Relaxed structures: Ni(111) on Sr-ended SrSnO3(010) (orthorhombic perovskite structure)

The metal film is strained to fit the substrate, and the learned potential PET-MAD placed it. DFT then relaxed the substrate's upper half and the film's two nearest planes, with the rest of the film rigid.

The substrate's slab alone (72 O, 24 Sn and 24 Sr atoms), relaxed in r2SCAN+rVV10:
120
Lattice="5.7032 5.7132 0 -11.4064 5.7132 0 0 0 34.0494" pbc="T T F"
O -4.503 4.08 5.502
O 1.2 4.08 5.502
O -9.755 6.936 5.5
O -4.052 6.936 5.5
O 1.652 6.936 5.5
O -4.503 9.793 5.502
Sn -2.902 2.876 5.772
Sn 2.801 2.876 5.772
Sn -11.355 5.733 5.772
Sn -5.652 5.733 5.772
Sn 0.051 5.733 5.772
Sn -2.902 8.59 5.772
O -1.3 1.556 5.961
O -7.255 4.413 5.962
O -1.552 4.413 5.962
O 4.151 4.413 5.962
O -7.003 7.27 5.961
O -1.299 7.27 5.961
Sr -5.745 2.99 7.7
Sr -0.042 2.99 7.7
Sr -8.513 5.846 7.699
Sr -2.81 5.846 7.699
Sr 2.893 5.846 7.699
Sr -5.745 8.704 7.7
O -3.213 2.801 7.757
O 2.49 2.801 7.757
O -11.046 5.659 7.757
O -5.343 5.659 7.757
O 0.36 5.659 7.757
O -3.213 8.514 7.757
O -1.24 1.611 9.466
O -7.317 4.468 9.465
O -1.613 4.468 9.465
O 4.09 4.468 9.465
O -6.943 7.324 9.466
O -1.24 7.324 9.466
Sn -2.848 2.853 9.778
Sn -5.708 5.709 9.778
Sn -0.005 5.71 9.778
Sn 5.698 5.71 9.778
Sn -8.551 8.566 9.778
Sn -2.848 8.566 9.778
O -4.469 4.093 10.038
O 1.234 4.093 10.038
O -9.791 6.95 10.038
O -4.087 6.95 10.038
O 1.616 6.95 10.038
O -4.469 9.806 10.038
Sr 0.031 2.703 11.784
O -2.467 2.931 11.784
Sr -8.586 5.56 11.784
Sr -2.883 5.56 11.784
Sr 2.82 5.56 11.784
O -6.088 5.788 11.784
O -0.384 5.788 11.784
O 5.319 5.788 11.784
Sr -5.672 8.416 11.784
Sr 0.031 8.416 11.784
O -8.171 8.644 11.784
O -2.467 8.644 11.784
O -4.465 4.099 13.518
O 1.238 4.099 13.518
O -9.793 6.956 13.518
O -4.09 6.956 13.518
O 1.613 6.956 13.518
O -4.465 9.812 13.518
Sn -0.002 0.001 13.804
Sn -2.85 2.857 13.804
Sn 2.853 2.857 13.804
Sn -5.705 5.714 13.804
Sn -0.002 5.714 13.804
Sn -2.85 8.57 13.804
O -1.236 1.617 14.075
O -7.319 4.473 14.075
O -1.616 4.473 14.075
O 4.087 4.473 14.075
O -6.939 7.33 14.075
O -1.236 7.33 14.075
O -3.214 2.777 15.823
O 2.489 2.777 15.823
Sr -5.727 3.015 15.803
Sr -0.024 3.015 15.803
O -11.045 5.634 15.823
O -5.341 5.634 15.823
O 0.362 5.634 15.823
Sr -8.532 5.871 15.803
Sr -2.828 5.871 15.803
Sr 2.875 5.871 15.803
O -3.214 8.491 15.823
Sr -5.727 8.728 15.803
O -1.182 1.662 17.58
O -7.374 4.518 17.58
O -1.67 4.518 17.58
O 4.033 4.518 17.58
O -6.885 7.375 17.58
O -1.182 7.375 17.58
Sn -2.861 2.842 17.861
Sn -5.694 5.699 17.861
Sn 0.009 5.698 17.861
Sn -8.564 8.555 17.861
Sn -2.861 8.555 17.861
Sn -5.694 11.412 17.861
O -4.538 4.017 18.068
O 1.165 4.017 18.068
O -9.721 6.873 18.068
O -4.018 6.873 18.068
O 1.686 6.873 18.068
O -4.538 9.73 18.068
Sr -0.09 2.662 19.707
Sr -8.466 5.518 19.707
Sr -2.763 5.518 19.707
Sr 2.941 5.518 19.707
Sr -5.793 8.375 19.707
Sr -0.09 8.375 19.707
O -2.557 2.951 19.871
O -5.998 5.807 19.871
O -0.295 5.807 19.871
O 5.408 5.807 19.871
O -8.261 8.664 19.871
O -2.557 8.664 19.871

The strained film alone (80 Ni atoms), relaxed in r2SCAN+rVV10:
80
Lattice="5.7032 5.7132 0 -11.4064 5.7132 0 0 0 34.0494" pbc="T T F"
Ni -2.107 1.909 22.127
Ni 0.175 2.48 22.127
Ni 2.456 3.052 22.127
Ni -3.818 3.623 22.127
Ni -1.536 4.194 22.127
Ni -7.81 4.766 22.127
Ni 0.745 4.766 22.127
Ni -5.528 5.337 22.127
Ni 3.026 5.337 22.127
Ni -3.247 5.908 22.127
Ni 5.308 5.908 22.127
Ni -9.521 6.48 22.127
Ni -0.966 6.48 22.127
Ni -7.239 7.051 22.127
Ni 1.315 7.051 22.127
Ni -4.958 7.622 22.127
Ni -2.677 8.194 22.127
Ni -0.396 8.765 22.127
Ni -6.669 9.336 22.127
Ni -4.388 9.907 22.127
Ni 0.582 1.18 24.145
Ni -3.41 2.323 24.145
Ni -1.128 2.894 24.145
Ni 1.153 3.466 24.145
Ni -5.121 4.037 24.145
Ni 3.434 4.037 24.145
Ni -2.839 4.608 24.145
Ni -9.113 5.18 24.145
Ni -0.558 5.18 24.145
Ni -6.832 5.751 24.145
Ni 1.723 5.751 24.145
Ni -4.55 6.322 24.145
Ni 4.005 6.322 24.145
Ni -2.269 6.894 24.145
Ni -8.543 7.465 24.145
Ni 0.012 7.465 24.145
Ni -6.261 8.036 24.145
Ni -3.98 8.608 24.145
Ni -1.699 9.179 24.145
Ni -5.691 10.322 24.145
Ni -0.722 1.592 26.165
Ni 1.56 2.164 26.165
Ni -4.714 2.735 26.165
Ni -2.433 3.306 26.165
Ni -0.151 3.878 26.165
Ni -6.425 4.449 26.165
Ni 2.13 4.449 26.165
Ni -4.143 5.02 26.165
Ni 4.411 5.02 26.165
Ni -10.417 5.591 26.165
Ni -1.862 5.591 26.165
Ni -8.136 6.163 26.165
Ni 0.419 6.163 26.165
Ni -5.854 6.734 26.165
Ni 2.7 6.734 26.165
Ni -3.573 7.305 26.165
Ni -1.292 7.877 26.165
Ni -7.565 8.448 26.165
Ni -5.284 9.019 26.165
Ni -3.003 9.591 26.165
Ni -0.341 0.259 28.166
Ni -2.052 1.973 28.166
Ni 0.229 2.544 28.166
Ni -6.045 3.116 28.166
Ni 2.51 3.116 28.166
Ni -3.763 3.687 28.166
Ni -1.482 4.258 28.166
Ni -7.755 4.83 28.166
Ni 0.799 4.83 28.166
Ni -5.474 5.401 28.166
Ni 3.081 5.401 28.166
Ni -3.193 5.972 28.166
Ni -9.466 6.544 28.166
Ni -0.912 6.544 28.166
Ni -7.185 7.115 28.166
Ni 1.37 7.115 28.166
Ni -4.904 7.686 28.166
Ni -2.623 8.258 28.166
Ni -6.615 9.4 28.166
Ni -4.334 9.972 28.166
